Crystal record: RbAlHf2SO5 (Pmmm)

This crystal was built from RbAlHf2O6 (P4/mmm; itself a randomly generated crystal) by replacing 16.7% of the O by S in an ordered pattern.

Method
VASP relaxed the cell in PBE, with PBE PAW potentials (O, Al, S, Rb_sv, Hf_pv), a 520 eV cutoff, Gaussian smearing of 0.02 eV. A copy was also relaxed with the machine-learned potential SevenNet-l3i5+D3(BJ).

Computing times, on virtual CPUs of a shared server
Method | k-points | One run
PBE (VASP) | 4×4×6 | 2.5 min on 1 CPU
SevenNet-l3i5+D3(BJ) | n/a | under 1 s on 1 CPU
One run is the wall time to compute the 10-atom cell from scratch, at fixed geometry with those k-points, plus any analysis of its bands, orbitals and charges, which differs between methods.

A machine-learned potential finds that this structure, once disturbed, distorts and gains at least 147 meV per atom. The formation energy's elemental references include the S8 molecule.

Structure
The crystal is orthorhombic (Pmmm). Its primitive cell in POSCAR format:
RbAlHf2SO5
1.0
5.9001 0 0
0 6.0028 0
0 0 4.665
S O Al Rb Hf
1 5 1 1 2
Direct
0.5 0 0.5
0.7815 0.2206 0
0.2185 0.7794 0
0 0.5 0.5
0.2185 0.2206 0
0.7815 0.7794 0
0 0 0
0.5 0.5 0.5
0 0.5 0
0.5 0 0

Al has 4 O at 1.85 Å.

Properties
Band gap (eV): PBE gives 1.92
Formation energy (eV/atom): PBE gives −2.485, SevenNet-l3i5+D3(BJ) gives −2.546
Volume per atom (Å³): PBE gives 16.52, SevenNet-l3i5+D3(BJ) gives 16.27
Bulk modulus (GPa): SevenNet-l3i5+D3(BJ) gives 131
Harmonic-mean electron mass (m_e): PBE gives 0.468

In PBE the gap is indirect; the valence edge is mainly O p.

Stability
At 0 K, SevenNet-l3i5+D3(BJ) finds it unstable, with imaginary vibration at the zone centre (down to 384i cm⁻¹).